Relaxed structures from a DFT study of interstitial O in a stack of monoclinic HfO2(010) between Mo(110) electrodes with 5.6 more O per nm²

They can include metastable forms and reference structures, such as a clean host or a free molecule. Learned potentials proposed many of the starting structures, and made any amorphous part.

A periodic cell (Hf56Mo75O125), relaxed in r2SCAN:
256
Lattice="10.59 0 0 -1.6816 10.0883 0 -0.1836 -0.7258 30.254" pbc="T T T"
Mo 4.976 2.489 0.048
Mo 7.859 5.64 0.011
Mo 7.563 0.5 0.1
Mo 7.633 3.087 0.088
Mo -0.202 3.835 0.122
Mo -0.066 6.462 0.066
Mo 8.122 8.354 0.055
Mo 0.197 9.115 0.112
Mo 3.749 3.439 2.135
Mo 3.99 6.128 2.123
Mo 4.228 8.791 2.117
Mo 0.771 0.051 2.157
Mo 3.483 0.723 2.172
Mo 6.176 1.389 2.154
Mo 8.957 2.095 2.238
Mo 1.02 2.723 2.172
Mo 6.444 4.111 2.243
Mo 9.137 4.781 2.243
Mo 1.296 5.452 2.218
Mo 6.667 6.788 2.205
Mo -1.176 7.425 2.221
Mo 1.527 8.104 2.204
Mo 6.987 9.499 2.151
Mo 7.414 0.407 4.376
Mo 10.118 1.069 4.396
Mo 2.249 1.751 4.383
Mo 4.95 2.424 4.362
Mo 7.671 3.099 4.393
Mo -0.196 3.771 4.42
Mo 2.515 4.463 4.389
Mo 5.2 5.116 4.405
Mo 7.937 5.788 4.425
Mo 0.064 6.457 4.447
Mo 2.783 7.148 4.388
Mo 5.482 7.806 4.392
Mo 8.205 8.48 4.432
Mo 0.31 9.136 4.42
Mo 3.022 9.815 4.369
Mo 6.176 1.394 6.513
Mo 6.42 4.1 6.543
Mo 3.489 0.767 6.562
Mo 8.919 2.075 6.587
Mo 1.034 2.761 6.567
Mo 3.713 3.448 6.619
Mo 9.184 4.783 6.62
Mo 1.295 5.474 6.633
Mo 6.714 6.796 6.638
Mo 4.263 8.798 6.594
Mo 6.982 9.474 6.631
Mo 0.78 0.053 6.652
Mo 4 6.133 6.661
Mo -1.176 7.439 6.697
Mo 1.576 8.171 6.653
Mo 7.328 0.383 8.696
Mo 5.005 2.45 8.658
Mo 7.641 2.958 8.719
Mo 7.85 5.608 8.712
Mo 0.306 9.195 8.717
Mo 4.746 -0.171 8.833
Mo 10.182 1.256 8.781
Mo 2.233 1.725 8.797
Mo -0.18 3.916 8.848
Mo 2.386 4.303 8.827
Mo 5.296 5.078 8.831
Mo 0.148 6.534 8.946
Mo 2.808 7.218 8.857
Mo 5.6 7.787 8.875
Mo 8.061 8.602 8.975
O 3.541 5.421 10.026
O -0.819 8.053 10.138
O 9.424 5.444 10.179
O 9.971 0.057 10.35
O -0.24 2.633 10.511
O 2.401 2.896 10.531
O 4.279 7.687 10.525
O 2.152 0.237 10.585
O 6.533 5.283 10.592
O 1.469 7.18 10.597
O 6.907 7.916 10.602
O 4.833 -0.045 10.711
O 7.339 0.277 10.743
O 5.024 2.812 10.653
O 7.768 2.918 10.686
Hf 3.711 1.408 11.489
Hf 8.883 1.38 11.51
Hf 8.049 6.414 11.54
Hf 2.954 6.45 11.737
Hf 0.247 8.726 11.939
Hf 0.995 3.437 11.985
Hf 6.326 3.617 11.987
Hf 5.451 8.778 11.98
O 2.607 4.698 12.616
O 3.438 -0.253 12.827
O 8.748 -0.25 12.82
O 7.944 4.808 12.75
O -1.209 7.377 12.867
O 2.234 2.236 13.094
O -0.403 2.255 13.052
O 4.89 2.302 13.112
O 1.46 7.342 13.13
O 6.714 7.318 13.094
O 4.078 7.427 13.113
O 7.541 2.308 13.153
O 0.877 -0.291 13.342
O 0.05 4.759 13.297
O 5.264 4.839 13.31
O 6.168 -0.238 13.454
Hf 3.66 3.68 14.109
Hf 8.967 3.678 14.107
Hf 8.123 8.721 14.08
Hf 2.812 8.796 14.175
Hf 0.149 6.431 14.526
Hf 0.971 1.364 14.577
Hf 6.267 1.441 14.597
Hf 5.44 6.469 14.568
O 3.695 5.413 15.223
O 9.025 5.399 15.228
O 9.877 0.322 15.284
O 4.576 0.374 15.342
O 2.402 2.793 15.603
O 7.712 2.818 15.638
O -1.053 7.829 15.627
O 1.576 7.85 15.645
O 6.877 7.852 15.614
O -0.234 2.8 15.665
O 5.04 2.853 15.698
O 4.232 7.842 15.715
O 1.92 0.339 16.04
O 1.07 5.391 16
O 6.367 5.394 16.02
O 7.214 0.364 16.06
Hf 3.622 1.44 16.747
Hf 8.934 1.414 16.713
Hf 2.801 6.467 16.714
Hf 8.097 6.466 16.693
Hf 1.043 3.675 17.137
Hf 0.209 8.701 17.144
Hf 6.345 3.682 17.157
Hf 5.509 8.723 17.158
O 8.916 -0.308 17.843
O 2.783 4.724 17.809
O 8.081 4.738 17.815
O 3.6 -0.307 17.857
O -0.379 2.292 18.193
O 4.913 2.292 18.215
O -1.22 7.34 18.174
O 4.068 7.334 18.218
O 2.255 2.299 18.28
O 7.561 2.293 18.279
O 1.426 7.322 18.278
O 6.724 7.328 18.269
O 0.978 -0.316 18.645
O 0.139 4.734 18.633
O 5.43 4.739 18.65
O 6.269 -0.317 18.655
Hf 3.692 3.696 19.311
Hf 8.988 3.686 19.295
Hf 2.847 8.728 19.308
Hf 8.151 8.724 19.3
Hf 0.983 1.412 19.74
Hf 6.285 1.42 19.746
Hf 0.148 6.458 19.745
Hf 5.434 6.477 19.741
O 4.551 0.366 20.432
O 9.843 0.369 20.416
O 3.692 5.425 20.411
O 8.989 5.427 20.393
O 2.421 2.808 20.797
O 7.712 2.819 20.781
O 1.573 7.863 20.793
O 6.864 7.871 20.784
O -0.231 2.816 20.858
O 5.063 2.815 20.864
O -1.07 7.855 20.865
O 4.219 7.853 20.897
O 7.199 0.375 21.245
O 1.058 5.414 21.24
O 6.344 5.429 21.235
O 1.9 0.374 21.25
Hf 3.639 1.419 21.9
Hf 8.936 1.435 21.894
Hf 2.791 6.479 21.915
Hf 8.082 6.483 21.887
Hf 1.062 3.661 22.327
Hf 6.348 3.689 22.314
Hf 0.219 8.72 22.334
Hf 5.499 8.729 22.345
O 3.628 -0.3 23.046
O 8.927 -0.293 23.024
O 2.797 4.733 22.999
O 8.091 4.743 22.967
O -0.357 2.276 23.376
O 4.918 2.29 23.373
O 7.57 2.299 23.421
O 1.426 7.336 23.432
O 4.061 7.349 23.435
O 6.716 7.339 23.437
O -1.22 7.354 23.384
O 2.28 2.289 23.483
O 6.255 -0.3 23.825
O 0.156 4.73 23.807
O 5.44 4.731 23.828
O 1.021 -0.309 23.857
Hf 8.996 3.699 24.447
Hf 3.695 3.684 24.476
Hf 2.864 8.769 24.527
Hf 8.178 8.757 24.468
Hf 6.268 1.453 24.906
Hf 0.16 6.441 24.901
Hf 5.45 6.455 24.931
Hf 1.026 1.401 24.984
O 3.727 5.366 25.635
O 9.002 5.43 25.569
O 9.95 0.321 25.694
O 4.607 0.367 25.737
O 7.679 2.878 25.891
O 1.598 7.807 25.921
O 6.928 7.874 25.912
O -0.269 2.817 25.983
O 5.076 2.83 26.012
O 2.375 2.882 26
O -1.023 7.855 26.091
O 4.252 7.778 26.189
O 7.293 0.345 26.267
O 1.026 5.416 26.436
O 6.396 5.481 26.42
O 2.087 0.367 26.475
Hf 8.879 1.524 27.035
Hf 3.683 1.672 27.147
Hf 2.784 6.374 27.121
Hf 8.155 6.506 27.117
Hf 0.301 8.656 27.426
Hf 5.684 8.765 27.371
Hf 6.416 3.745 27.512
Hf 0.879 3.617 27.57
O 8.08 4.84 28.231
O 7.393 2.194 28.325
O 8.702 -0.085 28.393
O -0.456 2.241 28.488
O 2.167 2.349 28.519
O 4.724 3.062 28.506
O 2.146 4.946 28.534
O 6.806 7.392 28.488
O 1.971 7.807 28.451
O -0.888 7.209 28.66
O 3.939 0.486 28.841
O 4.216 6.072 28.835
O 1.105 -0.272 28.927
O 4.499 8.795 29.035
Mo 9.929 0.382 30.072
Mo 2.135 1.007 30.198
Mo 2.179 3.669 30.228
Mo 5.016 4.469 30.171
Mo 2.477 6.348 30.168
Mo 5.396 7.074 30.176
Mo 2.669 9.007 30.19

A periodic cell (Hf56Mo75O125), relaxed in r2SCAN:
256
Lattice="10.59 0 0 -1.6816 10.0883 0 -0.1836 -0.7258 30.254" pbc="T T T"
Mo 4.962 2.462 0.044
Mo 7.841 5.622 0.006
Mo 7.543 0.475 0.097
Mo 7.613 3.064 0.087
Mo -0.22 3.816 0.114
Mo -0.086 6.432 0.058
Mo 8.097 8.323 0.058
Mo 0.172 9.092 0.109
Mo 6.154 1.359 2.147
Mo 3.732 3.41 2.133
Mo 3.971 6.093 2.114
Mo 4.21 8.758 2.106
Mo 6.966 9.467 2.143
Mo 0.749 0.017 2.152
Mo 3.463 0.695 2.161
Mo 8.937 2.068 2.233
Mo 1.005 2.688 2.17
Mo 6.421 4.079 2.244
Mo 9.117 4.75 2.239
Mo 1.274 5.416 2.214
Mo 6.645 6.755 2.209
Mo -1.203 7.39 2.219
Mo 1.504 8.072 2.193
Mo 7.393 0.371 4.367
Mo 10.093 1.027 4.386
Mo 2.228 1.721 4.376
Mo 4.928 2.387 4.378
Mo 7.653 3.064 4.383
Mo -0.216 3.733 4.418
Mo 2.499 4.424 4.386
Mo 5.178 5.074 4.418
Mo 7.908 5.743 4.431
Mo 0.029 6.408 4.422
Mo 2.76 7.102 4.376
Mo 5.464 7.761 4.382
Mo 8.176 8.434 4.431
Mo 0.287 9.103 4.408
Mo 3 9.776 4.351
Mo 6.186 1.339 6.505
Mo 0.764 -0.003 6.641
Mo 3.483 0.717 6.59
Mo 8.905 2.039 6.571
Mo 1.02 2.718 6.55
Mo 6.391 4.057 6.568
Mo 9.159 4.74 6.611
Mo 1.269 5.417 6.625
Mo 1.497 8.076 6.572
Mo 4.222 8.735 6.554
Mo 6.969 9.44 6.623
Mo 3.712 3.385 6.677
Mo 3.975 6.075 6.687
Mo 6.661 6.752 6.67
Mo -1.207 7.396 6.694
Mo 2.982 9.683 8.579
Mo 7.379 0.339 8.69
Mo 5.093 2.41 8.745
Mo 7.606 2.905 8.711
Mo 7.804 5.569 8.725
Mo 0.291 9.13 8.724
Mo 10.179 1.22 8.771
Mo 2.116 1.675 8.819
Mo -0.21 3.881 8.838
Mo 2.348 4.306 8.822
Mo 0.119 6.504 8.927
Mo 2.716 7.176 8.851
Mo 5.555 7.824 8.864
Mo 5.274 4.929 8.981
Mo 8.016 8.568 8.98
O 3.483 5.496 10.032
O 4.796 0.851 10.098
O 9.436 5.387 10.16
O -0.878 8.02 10.197
O 9.955 0.043 10.354
O 2.209 0.253 10.545
O -0.256 2.631 10.53
O 2.374 2.886 10.521
O 4.929 3.311 10.606
O 6.605 5.362 10.619
O 4.141 7.869 10.55
O 6.879 7.916 10.612
O 7.727 2.904 10.69
O 1.393 7.136 10.657
O 7.293 0.254 10.774
Hf 8.866 1.382 11.5
Hf 8.148 6.482 11.498
Hf 3.682 1.574 11.552
Hf 2.946 6.497 11.747
Hf 0.292 8.743 11.901
Hf 0.973 3.48 11.987
Hf 6.382 3.721 11.992
Hf 5.522 8.746 12.007
O 3.648 -0.264 12.582
O 2.645 4.719 12.617
O 8.026 4.853 12.721
O 8.811 -0.237 12.822
O -1.15 7.412 12.892
O -0.385 2.285 13.056
O 2.247 2.275 13.098
O 4.926 2.359 13.052
O 6.787 7.332 13.12
O 4.133 7.429 13.123
O 7.566 2.353 13.165
O 1.503 7.411 13.162
O 0.093 4.798 13.313
O 0.999 -0.268 13.376
O 5.334 4.868 13.38
O 6.233 -0.22 13.465
Hf 3.695 3.747 14.132
Hf 8.991 3.717 14.113
Hf 8.184 8.747 14.095
Hf 2.863 8.828 14.155
Hf 0.177 6.481 14.539
Hf 0.991 1.407 14.59
Hf 6.301 1.475 14.586
Hf 5.486 6.519 14.59
O 9.047 5.444 15.23
O 3.717 5.463 15.232
O 4.539 0.442 15.253
O 9.899 0.363 15.277
O 2.427 2.838 15.601
O 7.737 2.856 15.642
O -1.022 7.868 15.644
O 1.606 7.899 15.645
O 6.911 7.895 15.624
O -0.213 2.843 15.673
O 5.07 2.884 15.685
O 4.251 7.902 15.71
O 1.09 5.435 16.013
O 1.924 0.391 16.07
O 7.212 0.41 16.072
O 6.386 5.438 16.05
Hf 3.645 1.473 16.742
Hf 8.956 1.451 16.719
Hf 2.819 6.511 16.724
Hf 8.124 6.496 16.71
Hf 1.067 3.713 17.145
Hf 6.371 3.71 17.162
Hf 0.238 8.74 17.152
Hf 5.535 8.76 17.166
O 3.65 -0.28 17.833
O 8.946 -0.278 17.837
O 2.808 4.758 17.81
O 8.108 4.763 17.819
O -0.355 2.319 18.195
O 4.938 2.32 18.205
O -1.194 7.368 18.182
O 4.096 7.364 18.214
O 2.282 2.328 18.276
O 7.586 2.319 18.283
O 1.45 7.356 18.283
O 6.748 7.36 18.275
O 0.163 4.762 18.64
O 1.011 -0.293 18.659
O 6.299 -0.292 18.666
O 5.455 4.761 18.656
Hf 3.714 3.72 19.314
Hf 9.011 3.709 19.306
Hf 2.872 8.752 19.315
Hf 8.173 8.75 19.309
Hf 1.004 1.44 19.744
Hf 5.455 6.501 19.745
Hf 6.305 1.447 19.751
Hf 0.167 6.486 19.752
O 4.563 0.392 20.425
O 9.859 0.395 20.414
O 3.71 5.449 20.409
O 9.008 5.45 20.397
O 2.437 2.827 20.794
O 7.729 2.838 20.782
O 1.591 7.884 20.793
O 6.882 7.891 20.785
O -0.215 2.838 20.859
O 5.078 2.836 20.862
O -1.055 7.878 20.868
O 4.234 7.875 20.893
O 7.211 0.395 21.248
O 1.072 5.434 21.242
O 6.358 5.448 21.237
O 1.911 0.395 21.255
Hf 3.65 1.435 21.903
Hf 8.949 1.45 21.899
Hf 2.805 6.494 21.917
Hf 8.096 6.499 21.893
Hf 1.074 3.678 22.332
Hf 6.36 3.706 22.319
Hf 0.232 8.738 22.34
Hf 5.511 8.746 22.349
O 3.64 -0.287 23.044
O 8.939 -0.281 23.023
O 2.809 4.745 22.997
O 8.101 4.756 22.968
O -0.347 2.287 23.376
O 4.928 2.3 23.37
O 7.578 2.311 23.42
O 1.436 7.348 23.432
O -1.208 7.363 23.385
O 4.073 7.358 23.431
O 6.725 7.351 23.437
O 2.288 2.301 23.48
O 6.261 -0.291 23.822
O 0.163 4.74 23.807
O 5.446 4.739 23.825
O 1.028 -0.299 23.857
Hf 3.701 3.689 24.479
Hf 9.003 3.706 24.452
Hf 2.871 8.772 24.531
Hf 8.185 8.762 24.473
Hf 6.272 1.459 24.906
Hf 0.167 6.449 24.905
Hf 5.457 6.46 24.933
Hf 1.031 1.408 24.987
O 3.732 5.369 25.631
O 9.01 5.434 25.571
O 9.955 0.325 25.694
O 4.611 0.369 25.735
O 7.68 2.88 25.89
O 1.601 7.807 25.92
O 6.932 7.875 25.913
O -0.271 2.819 25.981
O 5.076 2.832 26.009
O 2.378 2.881 25.997
O -1.021 7.86 26.088
O 4.252 7.78 26.182
O 7.295 0.341 26.259
O 1.03 5.412 26.434
O 6.399 5.478 26.414
O 2.087 0.363 26.472
Hf 8.874 1.52 27.033
Hf 3.679 1.667 27.147
Hf 2.783 6.363 27.123
Hf 8.157 6.504 27.121
Hf 0.302 8.653 27.431
Hf 5.68 8.761 27.37
Hf 6.411 3.742 27.511
Hf 0.869 3.612 27.576
O 8.072 4.832 28.23
O 7.383 2.185 28.319
O 8.693 -0.093 28.391
O 1.966 7.787 28.449
O -0.465 2.232 28.484
O 2.156 2.332 28.514
O 4.717 3.045 28.503
O 2.139 4.929 28.536
O 6.794 7.38 28.482
O -0.893 7.19 28.647
O 3.924 0.463 28.833
O 4.207 6.049 28.826
O 1.083 -0.288 28.923
O 4.486 8.772 29.028
Mo 9.913 0.358 30.075
Mo 2.112 0.985 30.199
Mo 2.164 3.64 30.228
Mo 5.006 4.443 30.167
Mo 2.463 6.321 30.17
Mo 5.377 7.052 30.171
Mo 2.651 8.981 30.184

A periodic cell (Hf56Mo75O125), relaxed in HSE06:
256
Lattice="10.59 0 0 -1.6816 10.0883 0 -0.1836 -0.7258 30.254" pbc="T T T"
Mo 7.845 5.641 0.034
Mo 7.577 0.484 0.113
Mo 4.963 2.474 0.074
Mo 7.618 3.063 0.107
Mo -0.19 3.821 0.141
Mo -0.081 6.453 0.088
Mo 8.088 8.306 0.077
Mo 0.166 9.111 0.142
Mo 3.743 3.417 2.141
Mo 3.981 6.092 2.123
Mo 4.214 8.763 2.111
Mo 6.978 9.47 2.144
Mo 0.756 0.021 2.159
Mo 3.471 0.696 2.17
Mo 6.158 1.363 2.156
Mo 8.945 2.07 2.243
Mo 1.006 2.688 2.188
Mo 9.128 4.753 2.244
Mo 1.282 5.423 2.228
Mo 6.649 6.754 2.229
Mo -1.189 7.387 2.227
Mo 1.511 8.071 2.207
Mo 6.436 4.077 2.256
Mo 7.4 0.376 4.37
Mo 10.093 1.03 4.385
Mo 2.232 1.726 4.38
Mo 4.935 2.393 4.377
Mo 7.661 3.071 4.38
Mo -0.208 3.731 4.42
Mo 2.504 4.433 4.383
Mo 5.186 5.073 4.425
Mo 7.923 5.741 4.426
Mo 0.037 6.408 4.422
Mo 2.77 7.109 4.375
Mo 5.471 7.763 4.379
Mo 8.186 8.438 4.436
Mo 0.294 9.102 4.41
Mo 3.005 9.777 4.352
Mo 6.202 1.337 6.492
Mo 1.033 2.715 6.538
Mo 4.216 8.741 6.548
Mo 0.779 -0.003 6.636
Mo 3.498 0.719 6.581
Mo 8.92 2.039 6.57
Mo 6.4 4.06 6.552
Mo 9.172 4.742 6.601
Mo 1.284 5.418 6.605
Mo 1.503 8.081 6.567
Mo 6.98 9.448 6.617
Mo 3.727 3.377 6.673
Mo 3.981 6.074 6.676
Mo 6.66 6.762 6.668
Mo -1.198 7.396 6.676
Mo 2.992 9.688 8.563
Mo 7.384 0.339 8.657
Mo 5.132 2.431 8.726
Mo 7.61 2.906 8.703
Mo 7.798 5.557 8.695
Mo 0.293 9.129 8.692
Mo 10.187 1.229 8.754
Mo 2.118 1.686 8.808
Mo -0.184 3.886 8.817
Mo 2.337 4.303 8.807
Mo 2.708 7.183 8.831
Mo 5.579 7.855 8.839
Mo 0.131 6.52 8.9
Mo 5.286 4.923 8.954
Mo 8.009 8.575 8.955
O 4.751 0.892 10.038
O 3.481 5.504 9.987
O 9.446 5.392 10.108
O -0.864 8.022 10.142
O 9.959 0.036 10.323
O 2.208 0.252 10.508
O -0.256 2.627 10.495
O 2.376 2.886 10.497
O 4.134 7.87 10.508
O 4.937 3.335 10.563
O 6.617 5.367 10.579
O 1.393 7.13 10.626
O 6.876 7.921 10.583
O 7.283 0.254 10.743
O 7.726 2.902 10.668
Hf 8.864 1.372 11.457
Hf 3.667 1.571 11.538
Hf 8.147 6.48 11.456
Hf 2.945 6.495 11.71
Hf 0.286 8.743 11.868
Hf 0.966 3.487 11.958
Hf 6.383 3.73 11.962
Hf 5.518 8.749 11.974
O 3.637 -0.263 12.556
O 2.638 4.722 12.592
O 8.023 4.857 12.691
O 8.799 -0.235 12.795
O -1.156 7.42 12.855
O -0.391 2.294 13.03
O 4.917 2.367 13.022
O 2.238 2.283 13.074
O 7.554 2.367 13.149
O 6.78 7.34 13.097
O 1.497 7.417 13.136
O 4.128 7.431 13.094
O 0.085 4.797 13.294
O 0.99 -0.269 13.352
O 6.22 -0.222 13.441
O 5.326 4.867 13.361
Hf 8.985 3.718 14.092
Hf 3.691 3.752 14.114
Hf 8.178 8.75 14.07
Hf 2.86 8.825 14.136
Hf 0.173 6.479 14.521
Hf 0.983 1.404 14.569
Hf 6.297 1.471 14.566
Hf 5.482 6.518 14.569
O 4.538 0.439 15.237
O 9.047 5.442 15.215
O 3.719 5.463 15.219
O 9.897 0.361 15.26
O 2.424 2.831 15.586
O 7.735 2.848 15.631
O -1.026 7.86 15.627
O 1.602 7.89 15.631
O 6.908 7.887 15.609
O -0.217 2.832 15.66
O 5.067 2.874 15.669
O 4.247 7.894 15.695
O 1.091 5.433 15.998
O 6.388 5.436 16.034
O 1.923 0.39 16.053
O 7.213 0.408 16.056
Hf 8.95 1.447 16.709
Hf 3.638 1.468 16.73
Hf 2.812 6.507 16.715
Hf 8.118 6.492 16.699
Hf 1.062 3.713 17.136
Hf 0.233 8.741 17.142
Hf 6.368 3.711 17.152
Hf 5.531 8.761 17.156
O 3.637 -0.282 17.829
O 8.934 -0.279 17.834
O 2.795 4.758 17.808
O 8.096 4.763 17.817
O -0.362 2.324 18.191
O 4.931 2.325 18.198
O -1.202 7.374 18.176
O 4.089 7.369 18.208
O 2.275 2.333 18.271
O 7.578 2.325 18.279
O 1.443 7.362 18.278
O 6.74 7.366 18.271
O 0.15 4.761 18.633
O 5.443 4.76 18.648
O 0.998 -0.294 18.652
O 6.287 -0.293 18.659
Hf 3.71 3.719 19.312
Hf 9.007 3.709 19.305
Hf 2.867 8.752 19.314
Hf 8.169 8.75 19.308
Hf 0.999 1.435 19.746
Hf 5.45 6.495 19.746
Hf 6.3 1.442 19.75
Hf 0.161 6.481 19.753
O 4.565 0.388 20.43
O 9.861 0.391 20.42
O 3.713 5.444 20.416
O 9.012 5.445 20.405
O 2.434 2.817 20.798
O 7.727 2.828 20.786
O 1.589 7.873 20.799
O 6.881 7.88 20.79
O -0.217 2.827 20.866
O 5.076 2.826 20.866
O -1.058 7.867 20.875
O 4.232 7.865 20.898
O 1.074 5.43 21.245
O 6.365 5.442 21.238
O 1.914 0.389 21.257
O 7.213 0.391 21.25
Hf 3.645 1.429 21.912
Hf 8.944 1.445 21.91
Hf 2.799 6.487 21.926
Hf 8.092 6.493 21.904
Hf 1.07 3.678 22.344
Hf 6.359 3.704 22.327
Hf 0.23 8.737 22.352
Hf 5.508 8.745 22.357
O 8.93 -0.285 23.038
O 2.797 4.742 23.012
O 8.091 4.754 22.988
O 3.631 -0.29 23.058
O -0.355 2.293 23.394
O 4.923 2.302 23.383
O 7.573 2.314 23.432
O -1.213 7.368 23.403
O 1.43 7.352 23.45
O 4.067 7.363 23.443
O 6.72 7.355 23.45
O 2.281 2.303 23.491
O 6.252 -0.294 23.836
O 0.154 4.739 23.823
O 5.434 4.738 23.831
O 1.021 -0.301 23.873
Hf 3.699 3.684 24.493
Hf 9.001 3.704 24.474
Hf 2.867 8.771 24.549
Hf 8.182 8.764 24.492
Hf 6.269 1.453 24.926
Hf 0.164 6.443 24.932
Hf 5.452 6.454 24.947
Hf 1.031 1.4 25.013
O 3.736 5.363 25.649
O 9.016 5.429 25.599
O 9.957 0.323 25.714
O 4.615 0.365 25.758
O 7.679 2.867 25.91
O 1.603 7.795 25.947
O 6.929 7.871 25.934
O -0.272 2.809 26.021
O 5.072 2.823 26.033
O 2.383 2.861 26.012
O -1.018 7.848 26.127
O 4.254 7.767 26.204
O 7.293 0.34 26.287
O 6.404 5.473 26.425
O 2.093 0.35 26.502
O 1.031 5.407 26.465
Hf 8.87 1.513 27.065
Hf 2.787 6.35 27.149
Hf 8.144 6.501 27.145
Hf 3.674 1.667 27.177
Hf 5.673 8.758 27.401
Hf 6.405 3.742 27.541
Hf 0.311 8.642 27.471
Hf 0.858 3.615 27.623
O 7.4 2.208 28.349
O 8.046 4.844 28.266
O 8.677 -0.095 28.421
O -0.457 2.188 28.535
O 2.156 2.336 28.541
O 4.72 3.039 28.535
O 6.79 7.386 28.506
O 1.997 7.776 28.476
O 2.16 4.918 28.559
O -0.891 7.203 28.705
O 3.908 0.473 28.891
O 4.213 6.039 28.879
O 1.105 -0.288 28.96
O 4.502 8.769 29.078
Mo 9.919 0.381 30.079
Mo 2.133 0.995 30.214
Mo 2.147 3.641 30.242
Mo 5.012 4.458 30.196
Mo 2.463 6.327 30.179
Mo 5.393 7.052 30.197
Mo 2.653 8.983 30.211
